Relaxed surfaces of ZnSbGaTe (R3m)

Miller indices refer to the conventional cell with roughly a = 4.3 Å, c = 21.2 Å. A slab's termination, or an adsorbate's site, needn't be the most stable one. Unless it was free, the lattice is the bulk crystal's, which may come from another functional.

A (11-20) slab (7 Ga, 7 Sb, 7 Te and 7 Zn atoms), relaxed in r2SCAN+rVV10:
28
Lattice="7.4575 0 0 2.4858 7.0592 0 0 0 27.1968" pbc="T T F"
Sb 7.605 2.711 6.821
Te 4.982 6.087 6.981
Zn 0.268 0.257 7.646
Ga 5.309 3.582 7.657
Ga 8.588 3.405 9.182
Zn 6.122 6.953 9.21
Sb 3.621 2.51 9.317
Te 8.626 6.083 9.316
Sb 7.415 2.564 11.415
Te 4.905 6.055 11.426
Ga 4.913 3.381 11.462
Zn 9.88 7.01 11.463
Sb 3.652 2.526 13.598
Ga 8.633 3.415 13.598
Te 8.632 6.084 13.598
Zn 6.131 6.974 13.598
Ga 4.913 3.381 15.735
Zn 9.88 7.01 15.734
Sb 7.415 2.564 15.782
Te 4.905 6.055 15.77
Sb 3.621 2.51 17.879
Te 8.626 6.083 17.881
Ga 8.588 3.405 18.014
Zn 6.122 6.953 17.986
Ga 5.309 3.582 19.54
Zn 0.268 0.257 19.551
Te 4.982 6.087 20.216
Sb 7.605 2.711 20.376

A (01-18) slab (7 Ga, 7 Sb, 7 Te and 7 Zn atoms), relaxed in r2SCAN+rVV10 with the first 12 atoms held:
28
Lattice="4.3056 0 0 0 12.1944 0 0 0 27.286" pbc="T T F"
Ga 0 0 11.457
Te 2.153 4.586 11.476
Zn 0 6.136 11.512
Sb 2.153 10.686 11.48
Te 0 1.545 13.634
Sb 0 7.645 13.639
Ga 2.153 9.153 13.616
Zn 2.153 3.095 13.67
Zn 0 0.055 15.829
Sb 2.153 4.605 15.797
Ga 0 6.113 15.774
Te 2.153 10.699 15.793
Te 2.153 10.498 6.919
Sb 2.153 4.431 6.957
Zn 0 11.758 7.635
Ga 0 5.678 7.729
Zn 2.153 9.3 9.248
Sb 0 1.531 9.315
Ga 2.153 3.047 9.254
Te 0 7.699 9.359
Te 0 7.725 17.907
Sb 0 1.565 17.955
Ga 2.153 3.076 17.966
Zn 2.153 9.322 18.112
Zn 0 5.731 19.531
Ga 0 11.781 19.669
Te 2.153 4.493 20.249
Sb 2.153 10.521 20.438

A (01-15) slab (6 Ga, 6 Sb, 6 Te and 6 Zn atoms), relaxed in r2SCAN+rVV10 with the first 10 atoms held:
24
Lattice="4.3056 0 0 2.1528 9.405 0 0 0 29.9971" pbc="T T F"
Sb 4.306 8.885 11.662
Zn 2.153 4.464 12.737
Te 4.306 2.947 13.058
Ga 4.306 7.884 14.093
Sb 2.153 6.421 14.461
Zn 4.306 2 15.536
Te 2.153 0.483 15.857
Ga 2.153 5.42 16.891
Sb 4.306 3.957 17.26
Zn 4.306 8.941 18.335
Te 4.306 7.62 7.251
Zn 2.153 8.99 7.647
Ga 2.153 3.356 8.74
Sb 4.306 1.905 8.814
Zn 4.306 7.021 9.821
Te 2.153 5.474 10.259
Ga 4.306 0.953 11.348
Te 2.153 7.408 18.652
Ga 4.306 3.079 19.782
Sb 2.153 1.55 19.98
Zn 2.153 6.411 21.212
Te 4.306 4.909 21.605
Ga 4.306 9.358 22.052
Sb 2.153 8.308 23.063

A (10-14) slab (10 Ga, 10 Sb, 10 Te and 10 Zn atoms), relaxed in r2SCAN+rVV10 with the first 20 atoms held:
40
Lattice="8.6112 0 0 0 8.6342 0 0 0 29.5615" pbc="T T F"
Te 0 2.091 11.738
Te 4.306 2.091 11.738
Sb 0 6.412 11.735
Sb 4.306 6.412 11.735
Zn 0 4.279 13.237
Zn 4.306 4.279 13.237
Ga 0 8.542 13.276
Ga 4.306 8.542 13.276
Te 2.153 4.238 14.787
Te 6.458 4.238 14.787
Sb 2.153 8.559 14.784
Sb 6.458 8.559 14.784
Ga 2.153 2.054 16.324
Ga 6.458 2.054 16.324
Zn 2.153 6.426 16.286
Zn 6.458 6.426 16.286
Sb 0 2.072 17.832
Sb 4.306 2.072 17.832
Te 0 6.385 17.835
Te 4.306 6.385 17.835
Ga 4.305 4.263 8.446
Sb 1.815 4.277 8.506
Sb 6.795 4.277 8.506
Zn 0 8.61 8.528
Te 2.431 8.579 8.634
Te 6.18 8.579 8.635
Zn 2.167 2.203 10.154
Zn 6.444 2.203 10.154
Ga 2.163 6.342 10.204
Ga 6.448 6.341 10.205
Zn 4.421 8.572 19.34
Zn 8.494 8.572 19.34
Ga 4.403 4.198 19.407
Ga 8.515 4.198 19.407
Te 2.152 0.148 20.943
Sb 2.153 3.876 20.953
Te 6.458 8.215 21.017
Zn 6.458 2.048 21.126
Sb 6.459 4.53 21.071
Ga 2.153 6.335 21.071
